Relaxed structures from a DFT study of an extra C atom in amorphous TiSi

They can include metastable forms, forms that only their symmetry keeps from distorting, and reference structures, such as a clean host or a free molecule. Many lattices were held, and may come from another functional. Learned potentials proposed many of the starting structures, and made any amorphous part.

A cell of the glass with one added C atom (1 C, 54 Si and 54 Ti atoms), relaxed in r2SCAN:
109
Lattice="11.8635 -0.1033 0.1679 -0.1041 11.6021 0.0226 0.1663 0.0246 11.7166" pbc="T T T"
Si 1.338 7.671 0.116
Ti 10.536 7.347 0.245
Ti 3.124 9.605 0.324
Si 2.813 4.612 0.536
Ti 9.222 2.849 0.935
Si 10.953 4.847 0.901
Si 10.224 9.744 0.878
Ti 0.893 3.159 1.004
Si 5.203 4.64 1.007
Ti 6.371 1.982 1.084
Si 4.413 0.172 1.25
Si 8.579 5.405 1.262
Ti 1.815 0.16 1.439
Si 6.472 10.613 1.352
Ti 8.007 8.226 1.69
Ti 8.884 -0.031 1.923
Ti 3.69 2.513 1.991
Si 2.785 7.698 2.025
Ti 0.622 9.113 2.071
Si 11.002 1.659 2.162
Ti 0.83 6.155 2.192
Si 6.509 6.106 2.505
Ti 5.161 8.307 2.496
Si 9.99 6.625 2.853
Si 3.023 9.907 2.893
Si 11.361 11.157 2.862
Ti 3.768 5.573 2.952
Si 5.72 3.569 3.209
Si 7.97 1.962 3.262
Si 1.864 3.97 3.306
Ti 11.186 4.007 3.444
Ti 9.775 9.36 3.483
Ti 5.928 0.466 3.633
Ti 1.108 1.705 3.711
Si 6.998 9.648 3.658
Si 3.306 0.603 3.835
Ti 8.203 4.429 3.787
Si 0.124 7.988 4.209
Ti 10.343 1.258 4.537
Ti 7.931 7.356 4.515
Ti 2.735 7.888 4.613
Ti 1.126 10.471 4.632
Si 8.332 11.29 4.57
Ti 3.748 3.084 4.844
Si 1.082 5.794 4.842
Ti 5.683 5.669 4.889
Si 5.484 8.135 5.071
Ti 4.296 10.231 5.131
Ti 10.41 5.935 5.388
Si 9.771 3.513 5.579
Si 6.263 3.355 5.671
Si 3.362 5.646 5.661
Si 10.013 8.488 5.698
Ti 0.451 3.411 5.924
Si 0.302 0.834 6.003
Ti 7.927 1.577 5.99
Si 7.903 5.339 6.224
Si 5.538 0.659 6.251
Ti 7.063 9.842 6.364
Ti 2.771 0.636 6.523
Ti 10.074 10.758 6.724
Ti 0.348 8.141 6.772
Si 2.556 9.567 6.81
Si 6.655 7.199 6.962
Si 10.207 1.733 7.147
Si 2.753 3.216 7.167
Ti 1.551 5.641 7.407
Ti 4.145 7.674 7.351
Ti 4.839 4.691 7.555
Ti 9.18 7.29 7.578
Si 0.646 10.566 7.611
Si 9.883 4.83 7.713
Si 4.871 10.602 7.931
Si 6.844 3.03 8.071
C 2.496 1.675 8.311
Ti 7.314 0.296 8.491
Ti 4.583 1.721 8.498
Si 8.652 9.702 8.488
Ti 0.324 1.331 8.565
Si 11.858 3.905 8.761
Ti 7.574 5.401 8.895
Si 11.36 6.877 9.13
Ti 6.512 8.685 9.078
Si 9.774 0.094 9.282
Ti 9.194 2.644 9.314
Si 3.165 5.899 9.289
Ti 1.693 8.272 9.32
Si 5.39 6.474 9.413
Ti 2.518 11.391 9.515
Ti 10.95 9.518 9.62
Ti 2.396 3.35 9.674
Si 4.046 9.057 9.694
Si 8.884 7.612 10.065
Si 6.443 1.933 10.218
Ti 5.107 4.099 10.361
Ti 9.813 5.159 10.394
Ti 5.42 11.147 10.547
Ti 0.984 5.528 10.647
Si 11.447 3.001 10.828
Si 1.441 1.405 10.997
Si 3.994 1.667 11.109
Ti 8.283 9.87 11.087
Si 8.282 0.823 11.184
Si 7.628 3.984 11.172
Si 0.83 10.043 11.301
Ti 10.928 0.518 11.512
Ti 6.95 6.558 11.499
Ti 3.971 6.882 11.589
Si 5.866 8.838 11.677

A cell of the glass after its guest was taken out (54 Si and 54 Ti atoms), relaxed in r2SCAN:
108
Lattice="11.8635 -0.1033 0.1679 -0.1041 11.6021 0.0226 0.1663 0.0246 11.7166" pbc="T T T"
Si 1.349 7.663 0.127
Ti 10.556 7.343 0.224
Ti 3.129 9.602 0.327
Si 2.817 4.593 0.509
Ti 9.218 2.86 0.936
Ti 0.919 3.106 0.949
Si 10.968 4.828 0.896
Si 10.228 9.743 0.869
Si 5.201 4.641 1.009
Ti 6.37 1.986 1.086
Si 4.429 0.177 1.248
Si 8.594 5.409 1.263
Ti 1.829 0.19 1.365
Si 6.476 10.603 1.357
Ti 8.025 8.229 1.69
Ti 8.887 -0.033 1.925
Ti 3.708 2.511 1.986
Si 2.787 7.705 2.045
Ti 0.622 9.113 2.07
Si 11.006 1.669 2.162
Ti 0.84 6.146 2.193
Si 6.527 6.108 2.506
Ti 5.168 8.306 2.497
Si 10.011 6.647 2.857
Si 3.014 9.917 2.898
Si 11.392 11.166 2.855
Ti 3.777 5.578 2.96
Si 5.739 3.574 3.205
Si 7.987 1.967 3.264
Si 1.884 3.967 3.258
Ti 11.209 4.001 3.437
Ti 9.78 9.402 3.497
Ti 5.936 0.484 3.648
Ti 1.116 1.714 3.714
Si 6.999 9.661 3.654
Ti 8.223 4.429 3.787
Si 3.305 0.605 3.862
Si 0.131 7.996 4.215
Ti 10.379 1.228 4.545
Ti 7.94 7.365 4.508
Ti 2.733 7.887 4.631
Si 8.338 11.302 4.569
Ti 1.135 10.493 4.672
Ti 3.776 3.07 4.825
Si 1.081 5.779 4.84
Ti 5.686 5.676 4.884
Si 5.48 8.143 5.068
Ti 4.305 10.244 5.13
Ti 10.426 5.936 5.397
Si 9.808 3.511 5.576
Si 6.268 3.37 5.678
Si 3.356 5.598 5.66
Si 10.015 8.483 5.692
Si 0.341 0.854 6.05
Ti 7.942 1.595 5.976
Ti 0.496 3.391 6.028
Si 7.913 5.343 6.215
Si 5.571 0.663 6.277
Ti 7.055 9.85 6.361
Ti 2.827 0.628 6.57
Ti 10.104 10.752 6.733
Ti 0.347 8.17 6.778
Si 2.568 9.575 6.832
Si 6.655 7.201 6.951
Si 10.168 1.711 7.148
Si 2.821 3.227 7.142
Ti 4.134 7.645 7.341
Ti 1.537 5.692 7.42
Ti 4.849 4.73 7.563
Ti 9.174 7.297 7.574
Si 0.675 10.618 7.638
Si 9.86 4.837 7.713
Si 4.825 10.633 7.947
Si 6.791 3.001 8.073
Ti 7.284 0.297 8.48
Ti 4.524 1.71 8.525
Si 8.643 9.704 8.472
Ti 0.14 1.312 8.615
Si 11.846 3.907 8.761
Ti 7.554 5.391 8.891
Si 11.35 6.886 9.118
Ti 6.52 8.681 9.067
Si 9.722 0.085 9.286
Ti 9.176 2.652 9.307
Si 3.166 5.905 9.296
Ti 1.696 8.259 9.335
Si 5.385 6.488 9.434
Ti 2.553 11.246 9.508
Ti 2.38 3.38 9.613
Ti 10.948 9.52 9.605
Si 4.069 9.017 9.709
Si 8.88 7.618 10.066
Si 6.389 1.927 10.22
Ti 5.094 4.111 10.363
Ti 9.799 5.164 10.39
Ti 0.978 5.526 10.636
Ti 5.431 11.131 10.566
Si 1.401 1.379 10.837
Si 11.398 3.012 10.831
Si 3.894 1.642 11.094
Ti 8.28 9.885 11.081
Si 8.252 0.834 11.181
Si 7.618 3.975 11.171
Si 0.832 10.029 11.295
Ti 10.902 0.532 11.509
Ti 6.949 6.548 11.504
Ti 3.976 6.872 11.618
Si 5.868 8.825 11.675

A cell of the glass after its guest was taken out (54 Si and 54 Ti atoms), relaxed in r2SCAN:
108
Lattice="11.8635 -0.1033 0.1679 -0.1041 11.6021 0.0226 0.1663 0.0246 11.7166" pbc="T T T"
Si 1.349 7.67 0.12
Ti 10.558 7.347 0.222
Ti 3.13 9.607 0.326
Si 2.791 4.608 0.548
Ti 9.214 2.864 0.924
Ti 0.892 3.104 0.947
Si 10.958 4.835 0.888
Si 10.226 9.744 0.869
Si 5.187 4.652 1.026
Ti 6.372 2.003 1.094
Si 4.429 0.182 1.26
Si 8.588 5.409 1.259
Ti 1.829 0.186 1.371
Si 6.469 10.6 1.36
Ti 8.02 8.227 1.692
Ti 8.879 -0.036 1.923
Ti 3.7 2.517 1.985
Si 2.783 7.711 2.04
Ti 0.621 9.113 2.067
Si 10.983 1.667 2.165
Ti 0.839 6.145 2.175
Si 6.52 6.107 2.507
Ti 5.164 8.301 2.497
Si 11.386 11.163 2.845
Si 10.01 6.647 2.853
Si 3.015 9.924 2.893
Ti 3.762 5.59 2.984
Si 5.718 3.571 3.219
Si 1.872 3.962 3.229
Si 7.998 1.965 3.263
Ti 11.194 3.996 3.424
Ti 9.777 9.401 3.497
Ti 5.936 0.5 3.665
Ti 1.102 1.714 3.703
Si 6.991 9.66 3.659
Ti 8.212 4.428 3.785
Si 3.304 0.616 3.863
Si 0.134 7.988 4.209
Ti 7.948 7.363 4.509
Ti 10.382 1.211 4.551
Ti 2.728 7.904 4.625
Si 8.333 11.302 4.569
Ti 1.136 10.495 4.662
Ti 3.731 3.107 4.845
Si 1.115 5.755 4.813
Ti 5.706 5.665 4.895
Si 5.484 8.139 5.07
Ti 4.312 10.247 5.125
Ti 10.445 5.928 5.387
Si 9.797 3.506 5.567
Si 6.239 3.343 5.686
Si 3.385 5.661 5.673
Si 10.029 8.475 5.688
Si 0.348 0.85 6.046
Ti 7.945 1.593 5.982
Ti 0.473 3.386 6.002
Si 7.937 5.339 6.215
Si 5.583 0.653 6.293
Ti 7.057 9.851 6.366
Ti 2.838 0.618 6.555
Ti 10.113 10.744 6.734
Ti 0.358 8.17 6.773
Si 2.571 9.578 6.82
Si 6.672 7.206 6.947
Si 10.175 1.706 7.145
Si 2.776 3.187 7.187
Ti 1.552 5.668 7.398
Ti 4.152 7.665 7.352
Ti 4.821 4.711 7.571
Ti 9.187 7.295 7.573
Si 0.682 10.614 7.639
Si 9.883 4.838 7.709
Si 4.83 10.625 7.953
Si 6.784 2.999 8.074
Ti 7.287 0.294 8.489
Ti 4.519 1.705 8.526
Si 8.646 9.703 8.471
Ti 0.157 1.313 8.608
Si 11.878 3.893 8.75
Ti 7.557 5.392 8.882
Si 11.362 6.881 9.101
Ti 6.524 8.676 9.071
Si 9.729 0.083 9.286
Ti 9.18 2.648 9.3
Si 3.162 5.917 9.29
Ti 1.699 8.268 9.333
Si 5.386 6.483 9.427
Ti 2.558 11.244 9.503
Ti 10.951 9.517 9.604
Ti 2.401 3.401 9.675
Si 4.075 9.019 9.716
Si 8.881 7.62 10.065
Si 6.385 1.93 10.223
Ti 5.094 4.114 10.381
Ti 9.8 5.167 10.379
Ti 0.971 5.533 10.635
Ti 5.435 11.132 10.572
Si 1.402 1.376 10.842
Si 11.401 3.012 10.817
Si 3.914 1.635 11.098
Ti 8.278 9.886 11.083
Si 8.249 0.838 11.18
Si 7.619 3.978 11.16
Si 0.832 10.036 11.292
Ti 10.901 0.537 11.512
Ti 6.947 6.546 11.502
Ti 3.973 6.869 11.615
Si 5.866 8.822 11.675

A cell of the glass after its guest was taken out (54 Si and 54 Ti atoms), relaxed in r2SCAN:
108
Lattice="11.8635 -0.1033 0.1679 -0.1041 11.6021 0.0226 0.1663 0.0246 11.7166" pbc="T T T"
Si 1.322 7.741 0.109
Ti 10.53 7.37 0.226
Ti 3.1 9.667 0.289
Si 2.779 4.689 0.664
Ti 0.867 3.105 0.848
Ti 9.221 2.871 0.91
Si 10.947 4.864 0.877
Si 10.215 9.76 0.889
Ti 6.354 2.021 1.072
Si 4.439 0.136 1.241
Si 5.21 4.679 1.211
Si 8.581 5.439 1.237
Si 6.519 10.598 1.322
Ti 1.801 0.239 1.397
Ti 8.015 8.184 1.731
Ti 8.885 -0.026 1.935
Ti 3.769 2.54 1.971
Si 2.769 7.793 2.018
Ti 0.605 9.19 2.046
Si 11.018 1.673 2.116
Ti 0.822 6.218 2.151
Ti 5.148 8.489 2.447
Si 6.396 6.188 2.675
Si 1.912 4.02 2.925
Si 10.014 6.656 2.875
Si 3.01 10 2.861
Si 11.37 11.203 2.891
Ti 3.789 5.759 3.103
Si 7.944 1.959 3.198
Ti 11.216 4.002 3.361
Ti 5.933 0.333 3.546
Si 5.776 3.163 3.538
Ti 9.734 9.471 3.554
Ti 1.107 1.8 3.673
Ti 8.261 4.439 3.703
Si 7.065 9.621 3.677
Si 3.331 0.674 3.859
Si 0.039 8.079 4.163
Ti 10.295 1.296 4.482
Ti 7.916 7.267 4.553
Ti 2.549 8.001 4.573
Ti 1.18 10.548 4.623
Si 8.237 11.425 4.642
Si 1.346 5.571 4.688
Ti 3.29 3.44 4.928
Si 5.248 7.644 4.925
Ti 4.383 10.115 5.051
Ti 5.947 5.05 5.216
Ti 10.629 5.933 5.36
Si 9.854 3.555 5.491
Si 3.619 5.928 5.678
Si 9.953 8.439 5.683
Ti 7.73 2.022 5.862
Si 0.315 0.897 5.972
Ti 0.402 3.412 5.978
Si 5.791 0.366 6.226
Si 5.226 2.651 6.198
Si 8.238 5.237 6.213
Ti 7.146 9.623 6.339
Ti 2.925 0.693 6.449
Ti 10.112 10.733 6.677
Ti 0.337 8.235 6.753
Si 2.564 9.637 6.756
Si 6.677 7.038 6.938
Si 10.039 1.666 7.092
Ti 1.691 5.671 7.308
Si 2.523 3.062 7.445
Ti 4.197 7.803 7.439
Ti 9.205 7.25 7.582
Si 0.676 10.678 7.556
Ti 4.608 4.688 7.731
Si 10.172 4.881 7.735
Si 4.919 10.548 7.971
Si 6.657 3.078 8.167
Ti 7.363 0.327 8.433
Si 8.674 9.7 8.441
Ti 0.199 1.357 8.523
Si 0.319 3.932 8.534
Ti 4.525 1.622 8.569
Ti 7.557 5.383 8.831
Ti 6.57 8.628 9.038
Si 11.377 6.921 9.105
Si 9.762 0.107 9.243
Ti 9.183 2.674 9.284
Si 3.123 6.017 9.339
Ti 1.697 8.351 9.333
Ti 2.6 11.2 9.372
Si 5.382 6.474 9.469
Ti 10.977 9.543 9.555
Si 4.116 9.007 9.768
Ti 2.512 3.486 9.924
Si 8.893 7.619 10.056
Si 6.414 1.917 10.222
Ti 9.811 5.182 10.367
Ti 5.143 4.119 10.512
Ti 5.491 11.133 10.543
Ti 0.953 5.583 10.64
Si 11.399 3.039 10.733
Si 1.41 1.333 10.781
Si 4.001 1.612 11.127
Si 7.647 4.002 11.148
Ti 8.301 9.88 11.065
Si 8.267 0.844 11.178
Si 0.826 10.151 11.259
Ti 10.895 0.556 11.485
Ti 6.939 6.552 11.516
Ti 3.957 6.892 11.635
Si 5.877 8.828 11.631

A cell of the glass with one added C atom (1 C, 54 Si and 54 Ti atoms), relaxed in r2SCAN:
109
Lattice="11.8635 -0.1033 0.1679 -0.1041 11.6021 0.0226 0.1663 0.0246 11.7166" pbc="T T T"
Si 1.333 7.725 0.109
Ti 10.5 7.37 0.266
Ti 3.109 9.64 0.324
Si 2.778 4.696 0.595
Ti 0.858 3.108 0.811
Ti 9.222 2.871 0.902
Si 10.952 4.868 0.858
Si 10.206 9.766 0.9
Ti 6.35 1.999 1.063
Si 5.21 4.692 1.17
Si 4.424 0.128 1.272
Si 8.586 5.439 1.254
Si 6.499 10.607 1.343
Ti 1.799 0.234 1.381
Ti 8.007 8.207 1.751
Ti 8.87 -0.012 1.93
Ti 3.757 2.543 1.918
Ti 0.592 9.178 2.047
Si 11.019 1.68 2.102
Si 2.752 7.753 2.076
Ti 0.801 6.216 2.173
Ti 5.133 8.477 2.477
Si 6.423 6.171 2.662
Si 1.926 4.007 2.863
Si 10.016 6.683 2.904
Si 2.972 9.947 2.893
Si 11.365 11.21 2.872
Ti 3.817 5.715 3.081
Si 7.923 1.97 3.205
Ti 11.228 3.997 3.337
Si 5.764 3.264 3.409
Ti 5.912 0.397 3.596
Ti 9.707 9.515 3.567
Ti 1.101 1.807 3.662
Ti 8.289 4.427 3.707
Si 7.034 9.652 3.688
Si 3.311 0.654 3.821
Si 11.839 8.039 4.346
Ti 10.294 1.31 4.474
Ti 7.881 7.283 4.538
Ti 1.158 10.575 4.621
Si 8.228 11.451 4.639
Si 1.397 5.453 4.67
Ti 3.36 3.342 4.806
Ti 2.451 7.913 4.803
Si 5.209 7.618 4.947
Ti 4.373 10.111 5.025
Ti 6 5.029 5.193
Ti 10.703 5.959 5.368
Si 9.896 3.578 5.489
Si 3.678 5.81 5.633
Si 9.825 8.465 5.676
Ti 7.763 2.016 5.877
Si 0.315 0.921 5.971
Ti 0.425 3.414 5.995
Si 5.249 2.636 6.183
Si 8.283 5.246 6.196
Si 5.78 0.354 6.26
Ti 2.939 0.725 6.427
Ti 7.159 9.633 6.352
Ti 10.096 10.774 6.679
Ti 0.16 8.355 6.788
Si 2.581 9.689 6.765
Si 6.687 7.02 6.935
Si 10.061 1.715 7.083
C 2.117 7.899 7.126
Ti 1.755 5.797 7.279
Si 2.606 3.092 7.381
Ti 4.21 7.775 7.452
Ti 9.198 7.244 7.592
Si 0.681 10.753 7.581
Ti 4.658 4.691 7.716
Si 10.166 4.877 7.738
Si 4.917 10.527 8.001
Si 6.665 3.05 8.161
Ti 7.343 0.294 8.448
Ti 0.185 1.405 8.515
Si 0.348 3.993 8.506
Si 8.681 9.705 8.453
Ti 4.546 1.598 8.566
Ti 7.563 5.356 8.821
Ti 6.583 8.62 9.061
Si 9.752 0.122 9.238
Si 11.314 6.973 9.19
Ti 9.156 2.668 9.277
Ti 1.758 8.304 9.254
Si 3.181 5.852 9.408
Ti 2.593 11.211 9.425
Si 5.398 6.459 9.485
Ti 10.994 9.586 9.564
Si 4.128 9.009 9.782
Ti 2.485 3.387 9.893
Si 8.913 7.634 10.069
Si 6.417 1.905 10.223
Ti 9.797 5.184 10.375
Ti 5.129 4.096 10.505
Ti 0.967 5.593 10.598
Ti 5.485 11.117 10.557
Si 11.388 3.04 10.696
Si 1.378 1.313 10.781
Si 3.998 1.578 11.118
Ti 8.299 9.885 11.073
Si 8.264 0.839 11.175
Si 7.64 3.996 11.152
Si 0.844 10.131 11.271
Ti 10.88 0.555 11.483
Ti 6.96 6.554 11.517
Ti 3.98 6.93 11.643
Si 5.896 8.824 11.662

A cell of the glass with one added C atom (1 C, 54 Si and 54 Ti atoms), relaxed in r2SCAN:
109
Lattice="11.635 0.0696 -0.0182 0.0694 11.7844 0.1987 -0.0184 0.195 11.8567" pbc="T T T"
Si 9.152 1.937 0.284
Ti 9.001 4.546 0.641
Si 6.252 4.93 0.566
Ti 2.386 8.906 0.704
Si 4.323 1.456 0.887
Ti 2.149 5.92 0.895
Si 7.692 6.777 0.884
Ti 5.036 7.223 0.907
Si 11.642 8.038 0.907
Si 11.233 5.721 1.061
Ti 7.227 9.322 1.066
Ti 6.737 2.413 1.263
Si 10.998 3.031 1.283
Si 9.798 9.832 1.259
Si 4.733 9.855 1.286
Si 1.301 11.424 1.269
Ti 1.841 2.114 1.397
Si 8.08 11.686 1.562
Ti 10.579 0.459 1.945
Ti 4.475 3.906 2.125
Ti 9.599 7.411 2.406
Ti 0.37 9.663 2.728
C 11.635 2.185 2.792
Ti 3.1 10.831 2.939
Ti 5.935 11.62 2.918
Ti 7.158 5.351 3.001
Si 8.494 3.301 3.053
Si 3.785 1.429 3.178
Si 2.645 5.215 3.24
Si 2.565 8.179 3.193
Si 4.668 6.491 3.328
Si 7.291 7.865 3.419
Si 8.195 0.937 3.503
Ti 0.441 6.73 3.52
Ti 8.696 10.082 3.648
Ti 1.175 0.789 3.825
Ti 0.709 3.826 3.786
Si 9.963 5.088 3.892
Ti 4.972 8.921 3.895
Ti 6.112 2.45 4.01
Si 10.664 8.656 4.476
Ti 10.342 2.321 4.561
Si 5.341 4.666 4.637
Si 11.083 10.996 4.654
Ti 3.179 3.132 4.841
Ti 2.658 6.466 5.337
Ti 9.013 7.005 5.406
Ti 1.732 9.53 5.369
Ti 7.958 4.375 5.542
Si 9.283 0.288 5.64
Si 7.277 9.053 5.559
Si 4.423 10.645 5.621
Ti 6.876 11.538 5.614
Ti 5.935 6.908 5.652
Si 2.508 0.293 5.813
Si 4.716 1.287 5.769
Si 0.945 2.422 5.979
Si 7.417 2.079 6.162
Si 0.163 7.391 6.179
Ti 11.225 4.911 6.286
Si 4.02 8.432 6.629
Ti 9.593 9.693 6.665
Ti 4.978 3.668 6.936
Si 2.244 4.288 7.019
Ti 0.132 11.892 6.963
Si 9.679 2.795 7.145
Si 4.051 6.006 7.37
Si 6.801 5.623 7.526
Ti 6.01 9.952 7.71
Si 9.178 5.175 7.841
Si 7.749 7.918 7.792
Si 5.863 1.282 7.874
Ti 2.999 1.777 7.901
Si 0.392 9.4 7.875
Ti 8.344 0.21 7.986
Ti 2.938 10.466 7.963
Ti 2.055 7.47 8.092
Ti 7.371 3.317 8.343
Ti 10.323 7.472 8.383
Ti 0.456 2.833 8.509
Si 0.434 5.376 8.799
Ti 5.327 7.432 8.918
Si 10.577 0.717 9.07
Si 1.23 0.24 9.161
Si 9.613 9.875 9.238
Si 5.497 4.831 9.431
Si 4.701 11.695 9.434
Ti 2.946 4.904 9.46
Ti 9.62 3.154 9.795
Ti 7.814 5.991 9.93
Si 7.309 1.455 10.029
Si 2.16 9.398 10.074
Si 7.207 10.32 10.073
Ti 4.901 2.443 10.242
Si 2.232 2.394 10.356
Si 10.252 5.798 10.437
Ti 0.664 7.294 10.525
Si 3.269 7.308 10.718
Ti 4.743 9.513 10.657
Si 7.238 3.7 10.838
Si 6.833 8.076 10.818
Ti 9.121 11.634 11.109
Ti 11.615 1.473 11.225
Ti 0.576 4.228 11.169
Ti 9.441 8.213 11.233
Ti 11.62 10.428 11.256
Ti 3.019 11.727 11.322
Si 3.248 4.071 11.769
Ti 6.004 11.878 11.831

A cell of the glass after its guest was taken out (54 Si and 54 Ti atoms), relaxed in r2SCAN:
108
Lattice="11.635 0.0696 -0.0182 0.0694 11.7844 0.1987 -0.0184 0.195 11.8567" pbc="T T T"
Si 9.541 2.143 0.308
Ti 8.998 4.618 0.617
Si 6.28 4.862 0.559
Ti 2.332 8.94 0.677
Ti 2.048 6.002 0.905
Si 7.659 6.76 0.866
Ti 4.95 7.179 0.886
Si 11.573 7.937 0.88
Si 4.632 1.387 1.019
Ti 7.055 2.272 1.1
Ti 7.139 9.242 1.097
Ti 2.218 2.185 1.177
Si 9.722 9.763 1.264
Si 4.672 9.873 1.288
Si 11.242 5.538 1.426
Si 1.303 11.494 1.355
Si 8.007 11.532 1.615
Si 11.383 2.678 1.802
Ti 10.407 0.282 1.929
Ti 4.496 3.889 2.064
Ti 9.562 7.385 2.422
Ti 0.322 9.643 2.696
Si 8.522 3.227 3.048
Ti 7.206 5.305 2.969
Ti 3.029 10.796 3.042
Ti 5.898 11.544 3
Si 3.763 1.4 3.185
Si 2.706 5.261 3.209
Si 2.536 8.164 3.16
Si 4.726 6.475 3.33
Si 8.192 0.855 3.512
Si 7.266 7.819 3.453
Ti 1.084 0.991 3.602
Ti 0.419 6.721 3.594
Ti 0.774 3.889 3.746
Ti 8.667 10.028 3.686
Ti 6.112 2.383 3.943
Si 9.98 5.078 3.86
Ti 4.962 8.902 3.875
Ti 10.38 2.298 4.5
Si 10.65 8.683 4.495
Si 5.413 4.615 4.592
Si 11.071 11.08 4.601
Ti 3.211 3.143 4.802
Ti 2.609 6.475 5.325
Ti 9.012 6.977 5.41
Ti 1.67 9.52 5.353
Ti 7.987 4.323 5.505
Si 2.444 0.31 5.627
Ti 5.911 6.889 5.62
Si 7.238 9.033 5.597
Si 4.413 10.634 5.601
Si 9.28 0.314 5.686
Si 4.71 1.263 5.746
Ti 6.886 11.515 5.66
Si 0.945 2.438 5.905
Si 7.387 2.063 6.14
Si 0.126 7.399 6.193
Ti 11.226 4.898 6.259
Si 3.993 8.437 6.618
Ti 9.574 9.707 6.676
Ti 0.074 0.127 6.778
Ti 4.98 3.662 6.889
Si 2.23 4.293 6.953
Si 9.686 2.757 7.106
Si 4.035 6.001 7.319
Si 6.798 5.619 7.475
Ti 2.97 1.797 7.824
Si 9.161 5.176 7.792
Si 7.721 7.934 7.806
Ti 5.982 10.003 7.776
Si 5.852 1.275 7.883
Si 0.359 9.397 7.876
Ti 2.89 10.515 7.902
Ti 8.346 0.244 8.058
Ti 2.017 7.46 8.077
Ti 7.373 3.32 8.295
Ti 10.283 7.47 8.368
Ti 0.472 2.839 8.479
Si 0.358 5.349 8.872
Ti 5.275 7.418 8.905
Si 10.602 0.747 9.138
Si 1.258 0.266 9.185
Si 9.633 9.915 9.266
Si 5.474 4.825 9.379
Ti 2.909 4.944 9.386
Si 4.616 11.746 9.428
Ti 9.657 3.22 9.756
Ti 7.805 6.022 9.864
Si 7.295 1.547 10.079
Si 2.124 9.491 10.055
Si 7.307 10.209 10.117
Si 2.243 2.484 10.333
Ti 4.856 2.487 10.383
Si 10.24 5.886 10.496
Ti 0.625 7.395 10.454
Ti 4.715 9.532 10.645
Si 3.202 7.343 10.676
Si 7.276 3.777 10.763
Si 6.745 8.028 10.822
Ti 9.337 8.266 11.202
Ti 9.087 11.743 11.197
Ti 0.086 1.43 11.304
Ti 0.435 4.195 11.352
Ti 11.61 10.504 11.357
Ti 3.054 11.798 11.415
Si 3.303 4.307 11.699
Ti 6.056 11.797 11.762

A cell of the glass with one added C atom (1 C, 54 Si and 54 Ti atoms), relaxed in r2SCAN:
109
Lattice="11.7049 -0.2435 0.2942 -0.2384 11.8014 0.0396 0.2898 0.0409 11.7197" pbc="T T T"
Ti 4.796 1.006 0.224
Ti 4.221 3.99 0.449
Si 8.783 2.527 0.533
Ti 10.278 4.689 0.679
Si 11.405 2.413 0.848
Si 5.292 6.329 0.858
Si 0.571 6.272 1.016
Si 3.185 10.694 0.953
Ti 9.985 0.306 1.075
Ti 10.145 7.64 1.22
Ti 7.246 4.821 1.412
Si 2.915 6.009 1.362
Si 5.625 10.443 1.447
Ti 1.468 0.343 1.46
Ti 4.105 8.393 1.558
Ti 1.318 8.734 1.744
Si 5.88 2.544 2.018
Si 3.384 2.14 2.11
Ti 1.358 3.76 2.12
Si 10.858 10.021 2.074
Ti 7.467 0.496 2.2
Si 6.788 7.613 2.246
Ti 8.298 9.732 2.393
Ti 9.4 2.791 2.968
Ti 4.844 0.388 3.187
Si 10.931 4.887 3.235
Si 11.526 1.313 3.39
Ti 4.977 6.224 3.403
Ti 8.784 6.288 3.353
Si 2.837 10.273 3.41
Si 11.317 7.272 3.539
Ti 1.626 6.038 3.59
Si 0.501 10.941 3.664
Si 9.538 -0.092 3.765
Ti 5.502 9.258 3.792
Ti 4.52 3.435 3.979
Si 6.933 4.56 3.995
Si 3.262 7.976 4.014
Ti 2.223 1.242 4.258
Si 6.79 1.938 4.262
Si 7.79 8.35 4.465
Ti 10.186 9.248 4.56
Si 6.672 11.276 4.8
Si 2.275 3.861 4.991
Ti 1.163 8.835 5.016
Si 9.152 4.361 5.136
Ti 11.496 3.222 5.19
C 1.014 5.172 5.463
Si 4.727 1.44 5.68
Ti 8.979 1.705 5.697
Si 5.054 5.146 5.678
Ti 4.104 10.58 5.748
Ti 11.036 6.216 5.838
Si 4.909 7.614 5.793
Ti 11.259 0.03 5.894
Ti 7.441 6.239 5.917
Ti 2.709 6.305 6.053
Ti 6.673 3.333 6.328
Si 8.744 10.614 6.417
Si 1.534 10.879 6.545
Si 1.536 1.993 6.558
Si 9.082 8.133 6.595
Ti 6.625 9.13 6.648
Ti 6.926 0.459 7.234
Ti 3.652 3.572 7.3
Si 10.963 2.138 7.427
Si 1.054 7.848 7.421
Ti 0.851 4.556 7.466
Ti 9.791 4.408 7.579
Ti 3.519 0.582 7.794
Ti 5.225 6.13 7.923
Si 9.571 0.233 8.153
Si 8.367 2.422 8.191
Si 7.408 4.895 8.169
Ti 3.498 8.53 8.161
Ti 10.719 9.445 8.174
Si 5.135 10.415 8.155
Ti 0.505 0.295 8.407
Si 10.753 6.655 8.476
Si 2.637 6.064 8.618
Ti 8.271 7.176 8.743
Si 1.449 9.874 8.906
Si 1.649 2.395 9.013
Ti 6.031 2.969 9.09
Ti 7.747 10.078 9.164
Si 5.933 8.145 9.251
Si 5.599 0.452 9.519
Si 4.239 4.673 9.713
Si 3.859 2.242 9.823
Si 11.093 4.875 9.922
Ti 10.726 2.307 10.047
Ti 8.664 4.04 10.237
Ti 0.762 7.376 10.156
Ti 8.045 1.006 10.33
Si 9.967 11.258 10.327
Ti 6.505 5.594 10.442
Ti 2.643 11.696 10.421
Si 9.659 8.597 10.527
Ti 1.694 4.516 10.66
Ti 3.953 7 10.705
Ti 5.039 10.026 10.778
Si 0.567 0.792 10.875
Si 2.614 9.113 10.963
Ti 0.098 10.068 11.061
Si 8.907 6.328 11.301
Si 6.76 3.015 11.473
Ti 7.155 8.279 11.528
Si 2.538 2.319 11.76
Si 7.87 10.71 11.766
